Relaxed crystal structures

MnThO3 (Pnma), relaxed in r2SCAN+U:
{"group": "Pnma", "cell": {"a": 5.968, "b": 8.008, "c": 5.537}, "sites": [["Th", "4c", 0.0738, 0.25, 0.4777], ["Mn", "4a", 0, 0, 0], ["O", "4c", 0.4397, 0.25, 0.6377], ["O", "8d", 0.1857, 0.5685, 0.6843]]}

BiMnO3 (Pnma), relaxed in r2SCAN+U:
{"group": "Pnma", "cell": {"a": 5.916, "b": 7.593, "c": 5.423}, "sites": [["Bi", "4c", 0.0678, 0.25, 0.4907], ["Mn", "4a", 0, 0, 0], ["O", "4c", 0.4708, 0.25, 0.597], ["O", "8d", 0.3224, 0.0435, 0.2083]]}

PbMnO3 (Pnma), relaxed in r2SCAN+U:
{"group": "Pnma", "cell": {"a": 5.468, "b": 7.725, "c": 5.489}, "sites": [["Pb", "4c", 0.019, 0.25, 0.4956], ["Mn", "4a", 0, 0, 0], ["O", "4c", 0.4903, 0.25, 0.5593], ["O", "8d", 0.2263, 0.5317, 0.7255]]}

TlMnO3 (Pnma), relaxed in r2SCAN+U:
{"group": "Pnma", "cell": {"a": 5.459, "b": 7.843, "c": 5.323}, "sites": [["Tl", "4c", 0.0476, 0.25, 0.484], ["Mn", "4a", 0, 0, 0], ["O", "4c", 0.4521, 0.25, 0.6089], ["O", "8d", 0.2977, 0.0589, 0.2001]]}

MnPoO3 (Pnma), relaxed in r2SCAN+U:
{"group": "Pnma", "cell": {"a": 6.09, "b": 7.781, "c": 5.536}, "sites": [["Po", "4c", 0.0367, 0.25, 0.4885], ["Mn", "4a", 0, 0, 0], ["O", "4c", 0.4389, 0.25, 0.6598], ["O", "8d", 0.1744, 0.5648, 0.6525]]}
